Relaxed structures: C2/m CuAl(11-2) on Pbam Ca2SnO4(010)

2 cells of CuAl(11-2) on 6 of Ca2SnO4(010), with [1-10] along [001]; the film is strained by +3.7% and +1.0% in the plane and −1.6% along its normal. The learned potential PET-MAD placed the film on the substrate, for up to three pairs of terminations. DFT then relaxed up to 6 Å on each side of the interface, with the rest of the substrate held and the rest of the film rigid, and the same atoms of each slab alone.

The interface (50 Al, 48 Ca, 50 Cu, 96 O and 24 Sn atoms), relaxed in r2SCAN+rVV10:
268
Lattice="6.5358 0 0 0 17.2438 0 0 0 43.2" pbc="T T F"
O 1.634 0.706 6.571
O 4.902 0.706 6.571
Ca 0.001 2.175 6.573
Ca 3.268 2.175 6.573
O 1.634 6.454 6.571
O 4.902 6.454 6.571
Ca 0.001 7.923 6.573
Ca 3.268 7.923 6.573
O 1.634 12.202 6.571
O 4.902 12.202 6.571
Ca 0.001 13.671 6.573
Ca 3.268 13.671 6.573
O 1.634 3.589 7.55
O 4.901 3.589 7.55
O 1.634 9.336 7.55
O 4.901 9.336 7.55
O 1.634 15.085 7.55
O 4.901 15.085 7.55
Ca 0.001 5.294 7.699
Ca 3.268 5.294 7.699
Ca 0.001 11.042 7.699
Ca 3.268 11.042 7.699
Ca 0.001 16.79 7.699
Ca 3.268 16.79 7.699
O -0.001 1.556 9.019
O 3.267 1.556 9.019
O -0.001 7.304 9.019
O 3.267 7.304 9.019
O -0.001 13.052 9.019
O 3.267 13.052 9.019
Sn 1.634 2.86 9.455
Sn 4.902 2.86 9.455
Sn 1.634 8.608 9.455
Sn 4.902 8.608 9.455
Sn 1.634 14.356 9.455
Sn 4.902 14.356 9.455
O 0 4.165 9.929
O 3.268 4.165 9.929
O 0 9.913 9.929
O 3.268 9.913 9.929
O 0 15.661 9.929
O 3.268 15.661 9.929
Ca 0 0.403 11.212
Ca 3.268 0.403 11.212
Ca 0 6.151 11.212
Ca 3.268 6.151 11.212
Ca 0 11.899 11.212
Ca 3.268 11.899 11.212
O 1.634 2.088 11.324
O 4.902 2.088 11.324
O 1.634 7.836 11.324
O 4.902 7.836 11.324
O 1.634 13.584 11.324
O 4.902 13.584 11.324
O 1.634 4.962 12.423
O 4.902 4.962 12.423
O 1.634 10.71 12.423
O 4.902 10.71 12.423
O 1.634 16.458 12.423
O 4.902 16.458 12.423
Ca 0 3.277 12.535
Ca 3.268 3.277 12.535
Ca 0 9.024 12.535
Ca 3.268 9.024 12.535
Ca 0 14.773 12.535
Ca 3.268 14.773 12.535
O 0 1.305 13.818
O 3.268 1.305 13.818
O 0 7.053 13.818
O 3.268 7.053 13.818
O 0 12.801 13.818
O 3.268 12.801 13.818
Sn 1.634 0 14.293
Sn 4.902 0 14.293
Sn 1.634 5.748 14.293
Sn 4.902 5.748 14.293
Sn 1.634 11.496 14.293
Sn 4.902 11.496 14.293
O 0 4.443 14.769
O 3.268 4.443 14.769
O 0 10.191 14.769
O 3.268 10.191 14.769
O 0 15.939 14.769
O 3.268 15.939 14.769
Ca 0 2.471 16.052
Ca 3.268 2.471 16.052
Ca 0 8.219 16.052
Ca 3.268 8.219 16.052
Ca 0 13.967 16.052
Ca 3.268 13.967 16.052
O 1.634 0.786 16.164
O 4.902 0.786 16.164
O 1.634 6.534 16.164
O 4.902 6.534 16.164
O 1.634 12.282 16.164
O 4.902 12.282 16.164
O 1.634 3.66 17.263
O 4.902 3.66 17.263
O 1.634 9.408 17.263
O 4.902 9.408 17.263
O 1.634 15.156 17.263
O 4.902 15.156 17.263
Ca 0 5.345 17.375
Ca 3.268 5.345 17.375
Ca 0 11.093 17.375
Ca 3.268 11.093 17.375
Ca 0 16.841 17.375
Ca 3.268 16.841 17.375
O 0 1.569 18.658
O 3.268 1.569 18.658
O 0 7.317 18.658
O 3.268 7.317 18.658
O 0 13.065 18.658
O 3.268 13.065 18.658
Sn 1.634 2.874 19.134
Sn 4.902 2.874 19.134
Sn 1.634 8.622 19.134
Sn 4.902 8.622 19.134
Sn 1.634 14.37 19.134
Sn 4.902 14.37 19.134
O 0.01 4.188 19.576
O 3.27 4.183 19.582
O 6.524 9.949 19.638
O 3.254 9.951 19.639
O 0.008 15.656 19.613
O 3.274 15.656 19.625
Ca 0.057 0.439 20.874
Ca 3.305 0.457 20.883
Ca 0.019 6.137 20.887
Ca 3.257 6.137 20.872
Ca 6.497 11.86 20.941
O 1.66 2.116 20.988
O 4.934 2.113 20.993
O 1.608 7.878 20.99
O 4.884 7.872 21.006
Ca 3.208 11.879 21.01
O 1.61 13.528 20.986
O 4.907 13.521 20.989
Ca 3.312 14.852 22.005
O 4.978 16.475 22.01
O 4.939 4.969 22.058
Ca 0.026 14.799 22.101
O 1.688 16.445 22.062
Ca 3.29 3.27 22.238
O 1.613 4.912 22.154
Ca 0.014 3.28 22.254
Ca 3.172 8.989 22.299
Ca 6.468 9 22.253
O 1.526 10.736 22.414
O 4.777 10.785 22.352
O 3.237 6.933 23.121
O 0.126 1.214 23.267
O 3.342 1.181 23.267
O 0.083 6.991 23.284
O 3.168 13.006 23.542
Sn 4.896 5.96 23.822
Sn 1.714 0.047 23.924
Sn 4.989 0.081 23.854
O 6.359 12.872 23.929
Sn 1.712 5.855 23.958
Sn 4.72 11.62 24.21
O 0.12 15.588 24.208
O 3.5 15.673 24.22
O 3.336 4.377 24.295
Sn 1.447 11.043 24.42
O 6.368 4.388 24.504
O 6.165 9.869 24.534
O 2.381 9.168 24.646
Al 3.061 14.114 24.895
Al 0.023 14.176 25.245
Cu 5.757 2.82 25.755
Al 5.739 8.776 25.828
Al 3.624 4.161 26.023
Al 6.407 5.127 26.186
Cu 4.497 6.732 26.224
Al 2.478 8.31 26.177
Cu 4.408 15.569 26.341
Al 5.883 0.53 26.386
Cu 3.559 10.836 26.509
Cu 3.573 1.766 26.593
Cu 4.643 13.102 26.644
Al 2.027 17.017 26.633
Cu 2.116 5.91 26.835
Al 1.321 2.833 27.016
Al 1.172 12.068 27.024
Cu 2.068 14.392 27.019
Cu 0.146 7.306 27.512
Cu 0.022 15.821 27.649
Cu 4.474 8.66 27.953
Al 5.226 2.636 28.178
Al 5.297 11.146 28.192
Cu 4.397 17.197 28.211
Al 4.502 6.09 28.496
Cu 2.996 3.98 28.618
Al 2.533 10.027 28.619
Cu 3.079 12.547 28.579
Al 4.487 14.73 28.606
Al 2.627 1.415 28.873
Cu 2.192 7.542 28.89
Al 0.796 5.363 28.995
Cu 2.168 16.085 28.977
Al 0.757 13.965 29.097
Al 6.487 8.917 29.448
Al 6.507 0.352 29.453
Cu 0.775 2.858 29.527
Cu 0.812 11.459 29.537
Cu 5.208 4.288 30.045
Cu 5.202 12.867 30.076
Cu 3.102 5.682 30.549
Al 3.902 8.238 30.555
Cu 3.08 14.264 30.593
Al 3.892 16.796 30.658
Al 3.11 3.165 31.015
Al 3.11 11.787 31.015
Cu 1.704 0.989 31.115
Cu 1.704 9.611 31.115
Al 1.259 7.098 31.283
Al 1.259 15.719 31.283
Cu 0.81 4.586 31.45
Cu 0.81 13.208 31.45
Al 5.94 2.41 31.552
Al 5.94 11.032 31.552
Al 5.145 5.978 31.93
Al 5.145 14.599 31.93
Cu 5.954 8.518 31.968
Cu 5.954 17.14 31.968
Cu 3.837 1.288 32.501
Cu 3.837 9.91 32.501
Cu 1.74 2.718 33.083
Al 2.551 5.306 33.053
Cu 1.74 11.34 33.083
Al 2.551 13.928 33.053
Al 1.783 0.18 33.535
Al 1.783 8.802 33.535
Cu 0.35 6.684 33.559
Cu 0.35 15.306 33.559
Al 6.46 4.157 33.759
Al 6.46 12.779 33.759
Cu 6.014 1.589 33.89
Cu 6.014 10.211 33.89
Al 4.562 8.086 34.047
Al 4.562 16.708 34.047
Al 3.919 3.07 34.254
Al 3.919 11.691 34.254
Cu 4.597 5.591 34.357
Cu 4.597 14.213 34.357
Cu 2.437 6.803 35.133
Cu 2.437 15.425 35.133
Cu 1.891 4.373 35.358
Cu 1.891 12.995 35.358
Cu 0.393 8.333 35.556
Cu 0.393 16.955 35.556
Al 1.116 2.141 35.674
Al 1.116 10.763 35.674
Cu 5.647 3.602 36.035
Al 0.094 5.923 36.039
Cu 5.647 12.224 36.035
Al 0.094 14.545 36.039
Al 2.736 0.222 36.435
Al 5.2 1.207 36.384
Cu 4.694 7.382 36.378
Al 2.736 8.844 36.435
Al 5.2 9.829 36.384
Cu 4.694 16.004 36.378
Cu 3.307 2.693 36.651
Al 3.788 5.142 36.724
Cu 3.307 11.316 36.651
Al 3.788 13.764 36.724

The strained slab of C2/m CuAl(11-2) alone (50 Al and 50 Cu atoms), relaxed in r2SCAN+rVV10:
100
Lattice="6.5358 0 0 0 17.2438 0 0 0 24" pbc="T T F"
Cu 5.7 2.941 6.562
Cu 5.7 11.563 6.562
Al 3.765 4.337 6.796
Al 3.765 12.959 6.796
Al 5.887 0.585 6.89
Al 6.325 5.241 6.875
Cu 4.297 6.908 6.936
Al 5.887 9.207 6.89
Al 6.325 13.863 6.875
Cu 4.297 15.53 6.935
Cu 3.569 1.818 7.175
Al 2.163 8.361 7.245
Cu 3.57 10.44 7.175
Al 2.163 16.983 7.245
Al 1.373 3.034 7.506
Al 1.373 11.655 7.506
Cu 2.125 5.843 7.712
Cu 2.125 14.465 7.712
Cu 0.033 7.262 8.18
Cu 0.033 15.884 8.18
Cu 4.407 8.58 8.843
Cu 4.407 17.202 8.843
Al 5.157 2.559 8.956
Al 5.157 11.181 8.956
Al 4.441 6.059 9.192
Al 4.441 14.681 9.192
Cu 2.978 3.953 9.31
Cu 2.978 12.575 9.31
Al 2.586 1.428 9.471
Al 2.586 10.05 9.471
Al 0.727 5.345 9.718
Cu 2.135 7.532 9.68
Al 0.727 13.967 9.718
Cu 2.135 16.154 9.68
Al 6.487 0.322 10.108
Al 6.487 8.944 10.108
Cu 0.747 2.847 10.167
Cu 0.747 11.469 10.167
Cu 5.181 4.274 10.769
Cu 5.181 12.896 10.769
Cu 3.058 5.657 11.252
Al 3.885 8.192 11.319
Cu 3.058 14.28 11.252
Al 3.885 16.814 11.319
Al 3.079 3.162 11.699
Al 3.079 11.784 11.699
Cu 1.672 0.986 11.799
Cu 1.672 9.607 11.799
Al 1.227 7.094 11.967
Al 1.227 15.716 11.967
Cu 0.778 4.583 12.134
Cu 0.778 13.204 12.134
Al 5.908 2.407 12.236
Al 5.908 11.029 12.236
Al 5.114 5.974 12.614
Al 5.114 14.596 12.614
Cu 5.922 8.515 12.651
Cu 5.922 17.137 12.651
Cu 3.805 1.284 13.185
Cu 3.805 9.906 13.185
Al 2.519 5.303 13.737
Al 2.519 13.925 13.737
Cu 1.708 2.715 13.767
Cu 1.708 11.337 13.767
Al 1.751 0.177 14.219
Cu 0.318 6.681 14.243
Al 1.751 8.799 14.219
Cu 0.318 15.303 14.243
Al 6.429 4.154 14.443
Al 6.429 12.776 14.443
Cu 5.982 1.586 14.574
Cu 5.982 10.208 14.574
Al 4.53 8.082 14.731
Al 4.53 16.704 14.731
Al 3.887 3.066 14.938
Al 3.887 11.688 14.938
Cu 4.566 5.588 15.041
Cu 4.566 14.21 15.041
Cu 2.405 6.8 15.817
Cu 2.405 15.421 15.817
Cu 1.859 4.37 16.042
Cu 1.859 12.992 16.042
Cu 0.361 8.33 16.24
Cu 0.361 16.952 16.24
Al 1.084 2.138 16.358
Al 1.084 10.759 16.358
Cu 5.616 3.599 16.719
Al 0.062 5.92 16.723
Cu 5.616 12.22 16.719
Al 0.062 14.542 16.723
Al 2.704 0.219 17.118
Al 5.168 1.204 17.068
Cu 4.662 7.379 17.062
Al 2.704 8.841 17.118
Al 5.168 9.826 17.068
Cu 4.662 16.001 17.062
Cu 3.276 2.69 17.335
Cu 3.276 11.312 17.335
Al 3.756 5.139 17.408
Al 3.756 13.761 17.408

The interface (50 Al, 48 Ca, 50 Cu, 96 O and 24 Sn atoms), relaxed in r2SCAN+rVV10:
268
Lattice="6.5358 0 0 0 17.2438 0 0 0 43.2" pbc="T T F"
O 1.634 0.706 6.512
O 4.902 0.706 6.512
Ca 0.001 2.175 6.514
Ca 3.268 2.175 6.514
O 1.634 6.454 6.512
O 4.902 6.454 6.512
Ca 0.001 7.923 6.514
Ca 3.268 7.923 6.514
O 1.634 12.202 6.512
O 4.902 12.202 6.512
Ca 0.001 13.671 6.514
Ca 3.268 13.671 6.514
O 1.634 3.589 7.491
O 4.901 3.589 7.491
O 1.634 9.336 7.491
O 4.901 9.336 7.491
O 1.634 15.085 7.491
O 4.901 15.085 7.491
Ca 0.001 5.294 7.64
Ca 3.268 5.294 7.64
Ca 0.001 11.042 7.64
Ca 3.268 11.042 7.64
Ca 0.001 16.79 7.64
Ca 3.268 16.79 7.64
O -0.001 1.556 8.96
O 3.267 1.556 8.96
O -0.001 7.304 8.96
O 3.267 7.304 8.96
O -0.001 13.052 8.96
O 3.267 13.052 8.96
Sn 1.634 2.86 9.396
Sn 4.902 2.86 9.396
Sn 1.634 8.608 9.396
Sn 4.902 8.608 9.396
Sn 1.634 14.356 9.396
Sn 4.902 14.356 9.396
O 0 4.165 9.87
O 3.268 4.165 9.87
O 0 9.913 9.87
O 3.268 9.913 9.87
O 0 15.661 9.87
O 3.268 15.661 9.87
Ca 0 0.403 11.153
Ca 3.268 0.403 11.153
Ca 0 6.151 11.153
Ca 3.268 6.151 11.153
Ca 0 11.899 11.153
Ca 3.268 11.899 11.153
O 1.634 2.088 11.264
O 4.902 2.088 11.264
O 1.634 7.836 11.264
O 4.902 7.836 11.264
O 1.634 13.584 11.264
O 4.902 13.584 11.264
O 1.634 4.962 12.364
O 4.902 4.962 12.364
O 1.634 10.71 12.364
O 4.902 10.71 12.364
O 1.634 16.458 12.364
O 4.902 16.458 12.364
Ca 0 3.277 12.475
Ca 3.268 3.277 12.475
Ca 0 9.024 12.475
Ca 3.268 9.024 12.475
Ca 0 14.773 12.475
Ca 3.268 14.773 12.475
O 0 1.305 13.759
O 3.268 1.305 13.759
O 0 7.053 13.759
O 3.268 7.053 13.759
O 0 12.801 13.759
O 3.268 12.801 13.759
Sn 1.634 0 14.234
Sn 4.902 0 14.234
Sn 1.634 5.748 14.234
Sn 4.902 5.748 14.234
Sn 1.634 11.496 14.234
Sn 4.902 11.496 14.234
O 0 4.443 14.709
O 3.268 4.443 14.709
O 0 10.191 14.709
O 3.268 10.191 14.709
O 0 15.939 14.709
O 3.268 15.939 14.709
Ca 0 2.471 15.993
Ca 3.268 2.471 15.993
Ca 0 8.219 15.993
Ca 3.268 8.219 15.993
Ca 0 13.967 15.993
Ca 3.268 13.967 15.993
O 1.634 0.786 16.105
O 4.902 0.786 16.105
O 1.634 6.534 16.105
O 4.902 6.534 16.105
O 1.634 12.282 16.105
O 4.902 12.282 16.105
O 1.634 3.66 17.204
O 4.902 3.66 17.204
O 1.634 9.408 17.204
O 4.902 9.408 17.204
O 1.634 15.156 17.204
O 4.902 15.156 17.204
Ca 0 5.345 17.316
Ca 3.268 5.345 17.316
Ca 0 11.093 17.316
Ca 3.268 11.093 17.316
Ca 0 16.841 17.316
Ca 3.268 16.841 17.316
O 0 1.569 18.599
O 3.268 1.569 18.599
O 0 7.317 18.599
O 3.268 7.317 18.599
O 0 13.065 18.599
O 3.268 13.065 18.599
Sn 1.634 2.874 19.074
Sn 4.902 2.874 19.074
Sn 1.634 8.622 19.074
Sn 4.902 8.622 19.074
Sn 1.634 14.37 19.074
Sn 4.902 14.37 19.074
O 3.256 9.936 19.544
O 6.53 9.937 19.527
O 0.011 4.171 19.562
O 3.279 4.181 19.559
O 3.26 15.684 19.552
O 6.529 15.686 19.568
Ca 3.281 0.398 20.787
Ca 3.189 11.918 20.803
Ca 6.484 11.889 20.813
Ca 0.013 0.427 20.852
O 1.671 2.069 20.927
O 4.907 2.064 20.916
Ca 0.027 6.166 20.869
Ca 3.311 6.174 20.851
O 1.584 13.612 20.912
O 4.869 13.603 20.937
O 1.645 7.854 20.965
O 4.891 7.871 20.961
Ca 3.325 3.296 22.038
Ca 0.04 3.239 22.132
O 1.728 4.941 22.057
O 4.962 4.941 22.072
O 4.816 10.783 22.097
Ca 3.245 14.872 22.128
Ca 6.533 14.877 22.074
O 4.884 16.512 22.081
Ca 3.225 9.041 22.231
O 1.52 10.658 22.161
O 1.66 16.524 22.165
Ca 6.43 8.986 22.32
O 3.026 12.856 23.055
O 0.001 1.214 23.184
O 6.471 12.916 23.157
O 0.031 6.853 23.268
O 3.35 6.959 23.47
O 3.361 1.433 23.55
Sn 4.752 12.012 23.727
Sn 4.968 0.12 23.936
Sn 1.598 5.717 23.901
Sn 1.49 11.76 23.869
Sn 1.64 0.178 24.003
Sn 5.045 5.55 24.013
O 3.642 3.916 24.235
O 0.219 4.084 24.317
O 3.351 15.981 24.338
O 5.657 9.392 24.561
O 6.325 15.865 24.599
O 3.024 9.32 24.686
Al 3.552 2.397 25.195
Al 3.339 7.613 25.191
Cu 5.67 14.195 25.491
Al 4.336 10.155 25.641
Al 6.265 8.311 25.834
Al 0.854 3.421 25.9
Cu 3.041 4.802 26.048
Cu 3.658 12.816 25.985
Al 3.401 15.32 25.99
Cu 1.296 6.452 26.334
Cu 1.687 1.04 26.385
Al 0.017 16.385 26.398
Cu 5.023 6.34 26.509
Cu 1.916 9.07 26.545
Al 1.659 11.561 26.53
Cu 5.691 1.687 26.592
Cu 1.291 14.021 26.734
Al 5.047 3.964 27.254
Al 5.651 12.617 27.252
Cu 6.411 10.215 27.431
Cu 4.163 0.066 27.453
Cu 4.308 8.65 27.613
Cu 2.108 16.055 28.044
Al 2.636 4.967 28.381
Cu 2.121 7.414 28.373
Al 2.987 13.452 28.354
Al 0.054 5.975 28.496
Al 2.229 1.223 28.733
Cu 0.584 3.318 28.689
Cu 6.417 0.034 28.813
Al 2.218 9.838 28.767
Cu 0.824 12.121 28.845
Al 0.208 14.71 28.829
Al 4.884 1.953 29.139
Cu 6.32 8.431 29.15
Al 4.886 10.615 29.204
Al 4.171 15.815 29.498
Al 4.158 7.063 29.573
Cu 5.025 13.191 29.649
Cu 4.962 4.506 29.676
Cu 2.815 3.156 30.125
Cu 2.879 11.747 30.197
Cu 0.731 1.734 30.699
Al 1.54 7.813 30.735
Cu 0.731 10.355 30.699
Al 1.54 16.435 30.735
Al 0.743 4.243 31.116
Al 0.743 12.865 31.116
Cu 5.873 6.419 31.216
Cu 5.873 15.041 31.216
Al 5.428 0.31 31.384
Al 5.428 8.932 31.384
Cu 4.979 2.822 31.55
Cu 4.979 11.444 31.55
Al 3.573 4.998 31.653
Al 3.573 13.62 31.653
Al 2.779 1.43 32.031
Al 2.779 10.052 32.031
Cu 3.596 7.509 32.056
Cu 3.596 16.131 32.056
Cu 1.475 6.121 32.575
Cu 1.475 14.743 32.575
Cu 5.882 4.694 33.147
Cu 5.882 13.316 33.147
Al 0.155 2.148 33.224
Al 0.155 10.77 33.224
Cu 4.502 0.744 33.645
Al 5.923 7.19 33.612
Cu 4.502 9.366 33.645
Al 5.923 15.812 33.612
Al 4.08 3.258 33.864
Al 4.08 11.88 33.864
Cu 3.673 5.794 34.014
Cu 3.673 14.416 34.014
Al 2.211 7.917 34.125
Al 2.211 16.538 34.125
Al 1.506 4.38 34.327
Al 1.506 13.002 34.327
Cu 2.241 1.81 34.49
Cu 2.241 10.432 34.49
Cu 0.055 0.491 35.141
Cu 0.055 9.113 35.141
Cu 4.521 7.679 35.621
Cu 4.521 16.301 35.621
Al 5.271 4.887 35.787
Al 5.271 13.509 35.787
Al 4.468 1.57 36.078
Cu 3.067 3.669 36.14
Al 4.468 10.192 36.078
Cu 3.067 12.29 36.14
Cu 2.329 0.13 36.398
Al 0.713 2.47 36.37
Cu 2.329 8.752 36.398
Al 0.713 11.092 36.37
Al 2.859 6.174 36.478
Al 0.318 7.108 36.458
Al 2.859 14.796 36.478
Al 0.318 15.73 36.458
Cu 0.922 4.804 36.76
Cu 0.922 13.426 36.76

The strained slab of C2/m CuAl(11-2) alone (50 Al and 50 Cu atoms), relaxed in r2SCAN+rVV10:
100
Lattice="6.5358 0 0 0 17.2438 0 0 0 24" pbc="T T F"
Al 2.856 7.038 6.549
Al 2.854 15.659 6.552
Cu 3.317 4.576 6.685
Cu 3.316 13.197 6.685
Al 3.908 2.101 6.843
Al 3.906 10.721 6.842
Cu 1.948 0.641 6.936
Al 1.436 3.078 6.877
Cu 1.946 9.262 6.936
Al 1.435 11.699 6.877
Cu 1.024 5.477 7.271
Al 0.02 7.792 7.253
Cu 1.02 14.098 7.271
Al 0.022 16.415 7.252
Al 5.535 4.016 7.597
Al 5.533 12.636 7.599
Cu 6.251 1.59 7.755
Cu 6.25 10.211 7.754
Cu 4.75 6.248 7.907
Cu 4.755 14.869 7.902
Cu 4.189 0.064 8.17
Cu 4.188 8.687 8.172
Cu 2.041 7.459 8.945
Cu 2.04 16.082 8.947
Al 2.733 4.944 9.054
Al 2.734 13.568 9.053
Al 2.076 1.326 9.271
Al 2.075 9.947 9.271
Cu 0.63 3.449 9.418
Cu 0.631 12.071 9.417
Al 0.182 6.021 9.533
Al 0.182 14.643 9.533
Cu 6.292 8.557 9.737
Cu 6.292 17.18 9.736
Al 4.858 2.046 9.778
Al 4.858 10.668 9.778
Cu 4.901 4.577 10.223
Al 4.09 7.167 10.246
Cu 4.901 13.198 10.223
Al 4.091 15.789 10.244
Cu 2.81 3.159 10.82
Cu 2.809 11.781 10.819
Cu 0.693 1.766 11.352
Al 1.502 7.846 11.388
Cu 0.693 10.388 11.352
Al 1.502 16.468 11.388
Al 0.706 4.276 11.77
Al 0.706 12.897 11.77
Cu 5.835 6.452 11.869
Cu 5.835 15.074 11.869
Al 5.39 0.343 12.037
Al 5.39 8.965 12.037
Cu 4.941 2.855 12.204
Cu 4.941 11.477 12.204
Al 3.535 5.03 12.306
Al 3.535 13.652 12.306
Al 2.741 1.463 12.684
Cu 3.558 7.542 12.709
Al 2.741 10.085 12.684
Cu 3.558 16.164 12.709
Cu 1.437 6.154 13.229
Cu 1.437 14.776 13.229
Cu 5.844 4.726 13.801
Cu 5.844 13.348 13.801
Al 0.117 2.181 13.877
Al 0.117 10.803 13.877
Cu 4.464 0.777 14.298
Al 5.885 7.223 14.265
Cu 4.464 9.399 14.298
Al 5.885 15.845 14.265
Al 4.042 3.291 14.517
Al 4.042 11.912 14.517
Cu 3.635 5.827 14.667
Cu 3.635 14.449 14.667
Al 2.173 7.949 14.778
Al 2.173 16.571 14.778
Al 1.469 4.413 14.98
Al 1.469 13.035 14.98
Cu 2.203 1.843 15.144
Cu 2.203 10.464 15.144
Cu 0.018 0.524 15.794
Cu 0.018 9.146 15.794
Cu 4.483 7.712 16.274
Cu 4.483 16.334 16.274
Al 5.233 4.92 16.44
Al 5.233 13.542 16.44
Al 4.431 1.603 16.732
Al 4.431 10.225 16.732
Cu 3.029 3.701 16.794
Cu 3.029 12.323 16.794
Al 0.675 2.503 17.023
Al 0.675 11.125 17.023
Cu 2.291 0.163 17.051
Al 2.822 6.207 17.131
Al 0.28 7.141 17.112
Cu 2.291 8.784 17.051
Al 2.822 14.829 17.131
Al 0.28 15.763 17.112
Cu 0.884 4.837 17.413
Cu 0.884 13.459 17.413
